Relaxed surfaces of La9InTe14 (P1)

Miller indices refer to the conventional cell with roughly a = 7.9 Å, b = 9.0 Å, c = 13.7 Å, alpha = 90.0°, beta = 104.3°, gamma = 106.5°. A slab's termination, or an adsorbate's site, needn't be the most stable one. Unless it was free, the lattice is the bulk crystal's, which may come from another functional.

A (1-10) slab (2 In, 18 La and 28 Te atoms), relaxed in r2SCAN+rVV10 with the first 17 atoms held:
48
Lattice="10.0675 0 0 -2.6966 13.2829 0 0 0 28.3926" pbc="T T F"
Te 4.453 6.119 12.258
La 1.336 6.579 12.587
Te 8.334 7.545 13.03
Te 2.987 1.797 13.202
La -0.153 1.316 13.312
Te 4.471 12.677 13.547
La 1.273 12.155 13.583
Te -1.848 11.333 13.662
La 5.502 9.283 13.876
Te 2.329 9.204 14.009
Te 7.409 3.254 14.384
In 4.268 4.171 14.859
Te 1.394 5.538 15.6
La 8.314 5.992 15.852
Te 5.301 6.961 16.338
Te 0.008 1.184 16.548
La 6.859 0.743 16.6
Te 3.12 4.383 8.108
In 0.228 5.377 8.38
Te 7.327 7.083 9.108
La 4.176 7.058 9.272
Te 1.161 8.035 9.802
Te 6.047 2.372 9.95
La 2.826 1.913 10.098
Te -2.571 13.191 10.266
Te 1.186 11.992 10.409
La 4.33 12.772 10.395
La -1.555 9.862 10.63
Te 5.264 9.788 10.754
Te 0.263 3.846 11.263
La 7.293 4.835 11.368
La -1.729 11.55 16.834
Te 1.499 12.085 16.776
Te 5.215 10.781 16.903
Te -0.639 8.654 17.047
La 2.554 8.63 17.115
La 1.279 3.738 18.051
Te 4.298 2.664 18.343
Te 8.519 4.995 18.921
La 5.383 5.645 19.184
Te 2.296 6.311 19.613
La 1.416 12.927 19.728
Te 7.157 0.376 19.858
La -0.53 8.118 20.036
La 5.424 10.696 20.028
Te -1.467 11.433 20.074
Te 2.324 9.941 20.229
Te 6.518 7.893 21.09

A (1-10) slab (2 In, 18 La and 28 Te atoms), relaxed in r2SCAN+rVV10 with the first 17 atoms held:
48
Lattice="10.0675 0 0 -2.6966 13.2829 0 0 0 28.3926" pbc="T T F"
Te 4.453 6.119 12.258
La 1.336 6.579 12.587
Te 8.334 7.545 13.03
Te 2.987 1.797 13.202
La -0.153 1.316 13.312
Te 4.471 12.677 13.547
La 1.273 12.155 13.583
Te -1.848 11.333 13.662
La 5.502 9.283 13.876
Te 2.329 9.204 14.009
Te 7.409 3.254 14.384
In 4.268 4.171 14.859
Te 1.394 5.538 15.6
La 8.314 5.992 15.852
Te 5.301 6.961 16.338
Te 0.008 1.184 16.548
La 6.859 0.743 16.6
Te 3.073 4.387 8.084
In 0.229 5.434 8.44
Te 7.345 7.069 9.109
La 4.19 7.042 9.275
Te 1.182 8.056 9.804
Te 6.038 2.385 9.922
La 2.822 1.909 10.101
Te -2.571 13.196 10.262
Te 1.185 11.999 10.4
La 4.328 12.78 10.401
La -1.551 9.88 10.645
Te 5.27 9.788 10.73
Te 0.26 3.85 11.252
La 7.288 4.824 11.39
La -1.725 11.55 16.842
Te 1.502 12.087 16.769
Te 5.218 10.778 16.893
Te -0.637 8.654 17.04
La 2.559 8.636 17.12
La 1.278 3.74 18.056
Te 4.302 2.669 18.314
Te 8.518 4.994 18.918
La 5.384 5.644 19.183
Te 2.296 6.313 19.613
La 1.418 12.93 19.721
Te 7.16 0.381 19.853
La -0.528 8.124 20.033
La 5.426 10.7 20.019
Te -1.464 11.437 20.079
Te 2.325 9.946 20.228
Te 6.519 7.895 21.084

A (-111) slab (2 In, 18 La and 28 Te atoms), relaxed in r2SCAN+rVV10 with the first 15 atoms held:
48
Lattice="10.0675 0 0 1.378 13.7465 0 0 0 28.687" pbc="T T F"
Te 10.161 1.498 12.427
La 6.988 1.022 12.768
Te 3.839 0.406 13.148
Te 2.987 4.489 14.162
La 2.524 12.415 14.335
La 9.914 4.119 14.489
Te 7.409 6.333 14.505
In 4.268 7.366 14.485
Te 1.394 8.921 14.484
La 8.314 9.44 14.487
Te 5.301 10.524 14.452
Te 9.414 12.413 14.524
Te 7.168 2.542 15.613
La 3.97 2.101 15.894
Te 0.849 1.417 16.356
Te 8.654 1.573 7.249
La 5.911 1.508 8.459
Te 2.844 1.018 8.903
La 9.977 0.082 9.563
Te 8.247 12.885 10.203
Te 4.776 8.118 10.467
Te 5.954 3.506 10.859
Te 2.481 11.332 11.205
Te 10.345 5.313 11.276
Te 8.647 9.257 11.338
La 2.758 3.024 11.425
La 7.299 6.427 11.403
La 5.694 11.094 11.367
La 1.782 8.19 11.593
Te 6.421 13.227 17.273
Te 10.129 5.384 17.408
Te 4.267 7.244 17.467
Te 2.217 11.494 17.508
La 9.59 13.686 17.493
La 6.879 5.184 17.597
Te 8.135 8.858 17.677
La 1.26 8.346 17.77
La 5.295 10.304 17.82
Te 4.14 3.47 18.706
La 0.984 2.922 19.179
Te 7.857 2.598 19.452
La 5.031 0.591 20.199
Te 9.245 12.607 20.476
Te 5.378 11.297 20.731
La 2.265 11.844 20.678
Te 1.521 8.821 20.79
In 8.537 9.595 20.905
Te 2.05 1.02 21.368

A (10-3) slab (3 In, 27 La and 42 Te atoms), relaxed in r2SCAN+rVV10 with the first 24 atoms held:
72
Lattice="8.9694 0 0 2.2234 22.9455 0 0 0 27.8934" pbc="T T F"
Te 2.248 12.383 12.111
Te 6.692 12.386 12.085
Te 4.469 16.262 12.598
Te 8.951 16.272 12.619
Te 4.475 20.626 13.103
Te 8.944 20.623 13.146
La 2.247 9.541 13.745
La 2.228 22.86 13.73
In 6.709 9.518 13.761
La 2.238 18.152 13.847
La 6.697 18.154 13.842
La 6.705 22.86 13.795
La 4.503 4.503 14.043
La 8.948 4.484 13.993
La 8.931 13.47 14.102
La 4.492 13.531 14.158
Te 2.238 2.088 14.619
Te 6.732 2.076 14.612
Te 6.747 6.574 14.927
Te 2.225 6.621 14.958
Te 4.421 10.719 15.777
Te 9.032 10.71 15.789
Te 2.187 15.024 15.777
Te 6.755 15.013 15.808
Te 8.892 6.079 7.852
Te 4.414 5.828 7.957
Te 2.22 10.332 8.03
Te 6.707 10.181 8.138
In 1.54 3.861 8.455
Te 2.218 14.333 8.832
Te 6.706 14.322 8.764
La 2.212 7.589 9.486
La 4.472 16.415 9.497
La 8.937 16.414 9.522
Te 2.221 18.76 9.533
Te 6.704 18.787 9.578
La 6.698 7.452 9.67
La 4.478 11.772 9.685
La 8.935 11.762 9.694
La 4.518 3.45 9.867
La 4.418 21.032 10.042
La 8.991 21.017 10.081
Te 4.485 0.269 10.408
Te 8.961 0.274 10.45
Te 4.417 8.841 11.501
Te 8.999 8.808 11.511
Te 6.752 4.622 11.589
Te 2.264 4.717 11.562
Te 4.479 18.366 16.363
Te 8.953 18.442 16.394
Te 2.239 22.102 16.622
Te 6.701 22.1 16.655
La 6.739 1.039 17.779
La 2.238 1.059 17.79
Te 4.484 3.641 17.803
Te 8.975 3.635 17.81
La 6.731 6.037 17.953
La 2.243 6.051 18.022
La 6.727 10.715 18.133
La 8.981 15.487 18.135
La 2.242 10.743 18.22
In 4.509 15.606 18.475
La 2.241 19.63 18.58
La 6.704 19.615 18.597
Te 8.968 8.137 18.82
Te 4.49 8.166 18.83
Te 4.511 12.743 19.221
Te 8.931 12.539 19.419
Te 8.958 21.538 19.819
Te 4.47 21.561 19.83
Te 2.296 16.732 19.902
Te 6.708 16.73 19.926
